Relaxed structures from a DFT study of the etch step *Hf + *OH + HF(g) → *Hf-F + H2O(g) (HF turning OH into H2O) on aminated monoclinic HfO2(001), with 3.8 bridging NH2 and 3.8 bridging OH per nm²

They can include metastable forms and reference structures, such as a clean host or a free molecule. Learned potentials proposed many of the starting structures, and made any amorphous part.

A slab (H24Hf32N8O64), relaxed in r2SCAN+rVV10 with the first 40 atoms held:
128
Lattice="10.179 0 0 0 10.3684 0 0 0 25" pbc="T T F"
H 9.373 1.047 6
H 4.284 1.05 6.001
H 4.287 6.232 6
H 9.374 6.232 6.001
H 3.098 2.048 6.49
H 8.188 2.046 6.488
H 3.101 7.231 6.486
H 8.187 7.23 6.488
N 3.767 1.36 6.815
N 8.857 1.359 6.814
N 3.769 6.543 6.813
N 8.856 6.543 6.814
O 4.429 3.962 7.258
O 9.518 3.962 7.258
O 4.428 9.146 7.258
O 9.518 9.146 7.258
H 0.518 0.019 7.366
H 5.608 0.019 7.365
H 0.519 5.203 7.365
H 5.607 5.203 7.37
O 1.145 0.739 7.639
O 6.234 0.739 7.64
O 1.146 5.925 7.638
O 6.234 5.923 7.642
Hf 2.993 4.974 8.156
Hf 8.082 4.974 8.157
Hf 2.992 10.159 8.157
Hf 8.082 10.158 8.157
Hf 5.071 2.413 8.383
Hf 10.161 2.412 8.382
Hf 5.071 7.597 8.383
Hf 10.16 7.596 8.383
O 1.775 3.385 8.637
O 6.864 3.384 8.637
O 1.775 8.568 8.637
O 6.864 8.569 8.637
O 3.574 1.24 9.471
O 8.664 1.239 9.47
O 3.574 6.424 9.47
O 8.663 6.423 9.471
O 4.038 3.898 9.775
O 9.128 3.897 9.775
O 4.038 9.082 9.775
O 9.128 9.081 9.775
O 0.783 1.689 10.327
O 5.872 1.689 10.327
O 0.783 6.873 10.327
O 5.872 6.874 10.328
Hf 2.464 2.776 10.657
Hf 7.553 2.776 10.657
Hf 2.464 7.96 10.657
Hf 7.553 7.96 10.657
Hf 4.698 0.223 11.11
Hf 9.787 0.223 11.11
Hf 4.698 5.407 11.11
Hf 9.787 5.407 11.11
O 1.319 4.298 11.371
O 6.409 4.299 11.37
O 1.319 9.483 11.37
O 6.409 9.483 11.37
O 3.128 1.333 12.046
O 8.218 1.334 12.047
O 3.128 6.518 12.046
O 8.217 6.518 12.047
O 3.625 3.84 12.332
O 8.714 3.84 12.332
O 3.625 9.024 12.332
O 8.714 9.024 12.332
O 0.341 0.871 13.014
O 5.43 0.871 13.014
O 0.341 6.055 13.014
O 5.43 6.055 13.014
Hf 2.056 4.949 13.269
Hf 7.146 4.95 13.269
Hf 2.057 10.134 13.269
Hf 7.146 10.134 13.269
Hf 4.288 2.403 13.722
Hf 9.377 2.402 13.722
Hf 4.287 7.587 13.721
Hf 9.377 7.587 13.722
O 0.892 3.469 14.036
O 5.982 3.469 14.036
O 0.892 8.653 14.036
O 5.982 8.653 14.036
O 2.71 1.278 14.612
O 7.799 1.278 14.611
O 2.71 6.462 14.611
O 7.799 6.462 14.611
O 3.188 3.94 14.902
O 8.277 3.94 14.903
O 3.188 9.124 14.902
O 8.277 9.124 14.902
O 4.963 1.818 15.755
O 10.052 1.818 15.755
O 4.962 7.002 15.755
O 10.052 7.002 15.755
Hf 1.679 2.759 15.988
Hf 6.769 2.759 15.988
Hf 1.679 7.943 15.987
Hf 6.769 7.943 15.987
Hf 3.751 0.214 16.227
Hf 8.841 0.214 16.227
Hf 3.752 5.398 16.227
Hf 8.841 5.398 16.227
O 0.525 4.453 16.693
O 5.615 4.453 16.693
O 0.525 9.637 16.693
O 5.615 9.637 16.692
H 1.147 5.171 16.987
H 6.236 5.171 16.987
H 1.146 10.355 16.987
H 6.236 10.355 16.987
O 2.315 1.225 17.139
O 7.405 1.225 17.139
O 2.315 6.409 17.139
O 7.405 6.409 17.139
N 2.983 3.823 17.559
N 8.072 3.823 17.559
N 2.983 9.007 17.559
N 8.072 9.007 17.559
H 3.648 3.129 17.881
H 8.736 3.129 17.882
H 3.648 8.313 17.88
H 8.737 8.314 17.882
H 2.463 4.127 18.373
H 7.552 4.128 18.373
H 2.462 9.311 18.373
H 7.551 9.312 18.373

A slab (FH25Hf32N8O64), relaxed in r2SCAN+rVV10 with the first 40 atoms held:
130
Lattice="10.179 0 0 0 10.3684 0 0 0 25" pbc="T T F"
H 9.373 1.047 6
H 4.284 1.05 6.001
H 4.287 6.232 6
H 9.374 6.232 6.001
H 3.098 2.048 6.49
H 8.188 2.046 6.488
H 3.101 7.231 6.486
H 8.187 7.23 6.488
N 3.767 1.36 6.815
N 8.857 1.359 6.814
N 3.769 6.543 6.813
N 8.856 6.543 6.814
O 4.429 3.962 7.258
O 9.518 3.962 7.258
O 4.428 9.146 7.258
O 9.518 9.146 7.258
H 0.518 0.019 7.366
H 5.608 0.019 7.365
H 0.519 5.203 7.365
H 5.607 5.203 7.37
O 1.145 0.739 7.639
O 6.234 0.739 7.64
O 1.146 5.925 7.638
O 6.234 5.923 7.642
Hf 2.993 4.974 8.156
Hf 8.082 4.974 8.157
Hf 2.992 10.159 8.157
Hf 8.082 10.158 8.157
Hf 5.071 2.413 8.383
Hf 10.161 2.412 8.382
Hf 5.071 7.597 8.383
Hf 10.16 7.596 8.383
O 1.775 3.385 8.637
O 6.864 3.384 8.637
O 1.775 8.568 8.637
O 6.864 8.569 8.637
O 3.574 1.24 9.471
O 8.664 1.239 9.47
O 3.574 6.424 9.47
O 8.663 6.423 9.471
O 4.038 3.897 9.776
O 9.127 3.897 9.775
O 4.038 9.082 9.776
O 9.128 9.081 9.774
O 0.783 1.689 10.327
O 5.874 1.685 10.324
O 0.782 6.874 10.328
O 5.874 6.869 10.324
Hf 2.464 2.776 10.658
Hf 7.554 2.774 10.656
Hf 2.464 7.961 10.657
Hf 7.552 7.96 10.656
Hf 4.696 0.226 11.111
Hf 9.789 0.222 11.11
Hf 4.697 5.408 11.111
Hf 9.787 5.407 11.109
O 1.321 4.301 11.369
O 6.4 4.286 11.38
O 1.321 9.483 11.371
O 6.404 9.48 11.375
O 3.127 1.333 12.047
O 8.218 1.332 12.046
O 3.127 6.518 12.048
O 8.217 6.517 12.043
O 3.626 3.841 12.337
O 8.711 3.84 12.33
O 3.625 9.025 12.335
O 8.713 9.024 12.33
O 0.341 0.867 13.015
O 5.437 0.888 13.012
O 0.338 6.053 13.016
O 5.435 6.066 13.005
Hf 2.055 4.949 13.271
Hf 7.145 4.951 13.269
Hf 2.061 10.137 13.272
Hf 7.142 10.132 13.268
Hf 4.292 2.41 13.732
Hf 9.378 2.4 13.718
Hf 4.282 7.583 13.723
Hf 9.379 7.588 13.72
O 0.896 3.46 14.024
O 0.892 8.657 14.038
O 5.972 8.658 14.041
O 5.965 3.505 14.081
O 2.72 1.28 14.612
O 7.792 1.283 14.61
O 2.702 6.463 14.614
O 7.799 6.464 14.604
O 3.183 3.942 14.907
O 8.277 3.938 14.898
O 3.189 9.126 14.909
O 8.272 9.123 14.893
O 10.046 1.815 15.747
O 4.965 6.975 15.746
O 4.969 1.821 15.767
O 10.042 7.014 15.759
Hf 6.789 2.732 15.998
Hf 1.674 2.755 15.984
Hf 6.763 7.938 15.983
Hf 1.675 7.951 15.991
Hf 3.755 0.216 16.239
Hf 8.849 0.197 16.222
Hf 3.731 5.397 16.24
Hf 8.839 5.396 16.22
O 0.521 4.461 16.658
O 0.53 9.64 16.699
O 5.614 9.623 16.697
O 5.599 4.458 16.819
H 1.137 5.176 16.969
H 6.252 5.204 17.005
H 6.235 10.335 17.006
H 1.152 10.361 16.992
O 2.306 1.22 17.133
O 7.418 1.201 17.131
O 2.305 6.412 17.139
O 7.376 6.383 17.124
N 8.104 3.805 17.54
N 8.077 8.983 17.547
N 2.936 3.82 17.561
N 2.981 9.006 17.562
H 8.797 3.115 17.806
H 3.55 3.112 17.945
H 3.65 8.318 17.889
H 8.746 8.293 17.868
H 5.45 3.79 18.239
H 7.608 4.039 18.394
H 2.406 4.172 18.351
H 2.465 9.314 18.378
H 7.567 9.293 18.367
F 5.457 3.243 19.034

A slab (FH23Hf32N8O63), relaxed in r2SCAN+rVV10 with the first 40 atoms held:
127
Lattice="10.179 0 0 0 10.3684 0 0 0 25" pbc="T T F"
H 4.28 1.05 6
H 9.37 1.05 6
H 4.29 6.23 6
H 9.37 6.23 6
H 3.1 2.05 6.49
H 8.19 2.05 6.49
H 3.1 7.23 6.49
H 8.19 7.23 6.49
N 3.77 1.36 6.82
N 8.86 1.36 6.81
N 3.77 6.54 6.81
N 8.86 6.54 6.81
O 4.43 3.96 7.26
O 9.52 3.96 7.26
O 4.43 9.15 7.26
O 9.52 9.15 7.26
H 0.52 0.02 7.37
H 5.61 0.02 7.37
H 0.52 5.2 7.37
H 5.61 5.2 7.37
O 1.15 0.74 7.64
O 6.23 0.74 7.64
O 1.15 5.92 7.64
O 6.23 5.92 7.64
Hf 2.99 4.97 8.16
Hf 8.08 4.97 8.16
Hf 2.99 10.16 8.16
Hf 8.08 10.16 8.16
Hf 5.07 2.41 8.38
Hf 10.16 2.41 8.38
Hf 5.07 7.6 8.38
Hf 10.16 7.6 8.38
O 1.78 3.38 8.64
O 6.86 3.38 8.64
O 1.77 8.57 8.64
O 6.86 8.57 8.64
O 3.57 1.24 9.47
O 8.66 1.24 9.47
O 3.57 6.42 9.47
O 8.66 6.42 9.47
O 4.037 3.894 9.78
O 9.125 3.894 9.776
O 4.035 9.079 9.775
O 9.124 9.08 9.775
O 0.782 1.685 10.325
O 5.872 1.683 10.325
O 0.78 6.87 10.323
O 5.869 6.871 10.326
Hf 2.463 2.773 10.66
Hf 7.549 2.774 10.659
Hf 2.461 7.957 10.657
Hf 7.549 7.957 10.657
Hf 4.695 0.222 11.11
Hf 9.786 0.223 11.111
Hf 4.694 5.406 11.111
Hf 9.785 5.407 11.11
O 1.314 4.293 11.375
O 6.406 4.296 11.373
O 1.314 9.477 11.372
O 6.402 9.475 11.376
O 8.216 1.333 12.048
O 3.127 6.517 12.047
O 8.214 6.516 12.048
O 3.126 1.33 12.05
O 3.62 3.838 12.341
O 8.714 3.84 12.336
O 3.623 9.024 12.332
O 8.709 9.023 12.335
O 0.342 0.877 13.009
O 5.435 0.877 13.004
O 0.344 6.064 13.006
O 5.431 6.06 13.012
Hf 2.052 4.943 13.271
Hf 7.142 4.948 13.271
Hf 2.054 10.132 13.271
Hf 7.144 10.134 13.269
Hf 4.284 2.391 13.73
Hf 9.385 2.406 13.724
Hf 4.29 7.59 13.721
Hf 9.366 7.581 13.724
O 0.887 3.478 14.049
O 5.974 3.471 14.037
O 0.871 8.667 14.04
O 5.971 8.668 14.05
O 2.698 1.27 14.621
O 7.807 1.278 14.615
O 2.706 6.462 14.61
O 7.787 6.461 14.615
O 3.189 3.933 14.919
O 8.274 3.935 14.907
O 3.175 9.114 14.9
O 8.264 9.127 14.91
O 4.979 1.79 15.73
O 4.964 7.001 15.748
O 10.058 6.97 15.735
O 10.07 1.795 15.761
Hf 1.689 2.765 16.024
Hf 6.758 2.759 15.983
Hf 1.689 7.909 15.955
Hf 6.758 7.958 16
Hf 3.718 0.218 16.245
Hf 8.831 0.237 16.224
Hf 3.762 5.395 16.231
Hf 8.828 5.396 16.232
F 0.436 9.531 16.59
O 0.506 4.445 16.719
O 5.622 4.454 16.688
O 5.574 9.616 16.749
H 1.129 5.162 17.005
H 6.238 5.171 16.994
H 6.196 10.333 17.032
O 7.397 1.222 17.135
O 2.322 6.414 17.131
O 7.406 6.427 17.146
O 2.42 1.327 17.176
N 8.057 3.82 17.565
N 2.989 3.884 17.599
N 2.822 9.044 17.554
N 8.095 9.032 17.573
H 8.729 3.135 17.891
H 3.605 3.158 17.941
H 8.737 8.311 17.879
H 3.413 8.374 18.03
H 2.231 9.486 18.248
H 7.533 4.121 18.378
H 2.462 4.223 18.395
H 7.577 9.326 18.393

A slab (FH23Hf32N8O63), relaxed in r2SCAN+rVV10 with the first 40 atoms held:
127
Lattice="10.179 0 0 0 10.3684 0 0 0 25" pbc="T T F"
H 9.373 1.047 6
H 4.284 1.05 6.001
H 4.287 6.232 6
H 9.374 6.232 6.001
H 3.098 2.048 6.49
H 8.188 2.046 6.488
H 3.101 7.231 6.486
H 8.187 7.23 6.488
N 3.767 1.36 6.815
N 8.857 1.359 6.814
N 3.769 6.543 6.813
N 8.856 6.543 6.814
O 4.429 3.962 7.258
O 9.518 3.962 7.258
O 4.428 9.146 7.258
O 9.518 9.146 7.258
H 0.518 0.019 7.366
H 5.608 0.019 7.365
H 0.519 5.203 7.365
H 5.607 5.203 7.37
O 1.145 0.739 7.639
O 6.234 0.739 7.64
O 1.146 5.925 7.638
O 6.234 5.923 7.642
Hf 2.993 4.974 8.156
Hf 8.082 4.974 8.157
Hf 2.992 10.159 8.157
Hf 8.082 10.158 8.157
Hf 5.071 2.413 8.383
Hf 10.161 2.412 8.382
Hf 5.071 7.597 8.383
Hf 10.16 7.596 8.383
O 1.775 3.385 8.637
O 6.864 3.384 8.637
O 1.775 8.568 8.637
O 6.864 8.569 8.637
O 3.574 1.24 9.471
O 8.664 1.239 9.47
O 3.574 6.424 9.47
O 8.663 6.423 9.471
O 4.038 3.897 9.775
O 9.128 3.896 9.774
O 4.038 9.081 9.776
O 9.127 9.081 9.777
O 0.784 1.687 10.325
O 5.874 1.687 10.324
O 0.785 6.871 10.323
O 5.873 6.873 10.326
Hf 2.463 2.776 10.656
Hf 7.553 2.776 10.657
Hf 2.463 7.96 10.657
Hf 7.554 7.959 10.659
Hf 4.698 0.225 11.11
Hf 9.786 0.224 11.112
Hf 4.698 5.409 11.11
Hf 9.787 5.408 11.109
O 1.316 4.294 11.373
O 6.407 4.297 11.37
O 1.318 9.481 11.372
O 6.406 9.479 11.374
O 3.127 1.333 12.047
O 8.219 1.335 12.046
O 3.129 6.519 12.047
O 8.217 6.517 12.05
O 3.621 3.841 12.333
O 8.715 3.843 12.331
O 3.626 9.026 12.335
O 8.712 9.024 12.338
O 0.344 0.877 13.011
O 5.435 0.88 13.007
O 0.348 6.063 13.003
O 5.434 6.063 13.009
Hf 7.145 4.949 13.27
Hf 2.058 4.952 13.268
Hf 2.055 10.134 13.271
Hf 7.144 10.13 13.271
Hf 4.279 2.398 13.723
Hf 9.382 2.408 13.721
Hf 4.298 7.593 13.723
Hf 9.375 7.577 13.729
O 0.884 3.486 14.048
O 5.963 3.484 14.038
O 0.888 8.657 14.036
O 5.98 8.664 14.047
O 2.7 1.279 14.614
O 7.798 1.28 14.609
O 2.719 6.464 14.614
O 7.79 6.456 14.62
O 3.178 3.945 14.908
O 8.266 3.932 14.899
O 3.187 9.121 14.905
O 8.281 9.119 14.917
O 4.97 1.787 15.733
O 10.056 1.819 15.747
O 10.071 6.976 15.729
O 4.983 6.981 15.76
Hf 6.781 2.726 15.955
Hf 1.671 2.775 15.999
Hf 1.671 7.944 15.982
Hf 6.781 7.95 16.022
Hf 3.741 0.213 16.231
Hf 8.854 0.212 16.23
Hf 3.744 5.423 16.223
Hf 8.81 5.404 16.244
F 5.528 4.349 16.588
O 0.487 4.433 16.747
O 0.535 9.641 16.686
O 5.598 9.632 16.717
H 1.109 5.15 17.032
H 6.221 10.348 17.003
H 1.151 10.357 16.993
O 2.319 1.244 17.145
O 7.415 1.232 17.131
O 2.309 6.407 17.134
O 7.512 6.513 17.175
N 3.008 3.848 17.571
N 7.914 3.861 17.554
N 2.97 9.006 17.563
N 8.081 9.07 17.597
H 3.652 3.128 17.878
H 3.641 8.321 17.89
H 8.698 8.343 17.939
H 8.505 3.192 18.03
H 7.324 4.305 18.248
H 2.491 4.143 18.391
H 2.445 9.307 18.377
H 7.555 9.408 18.394
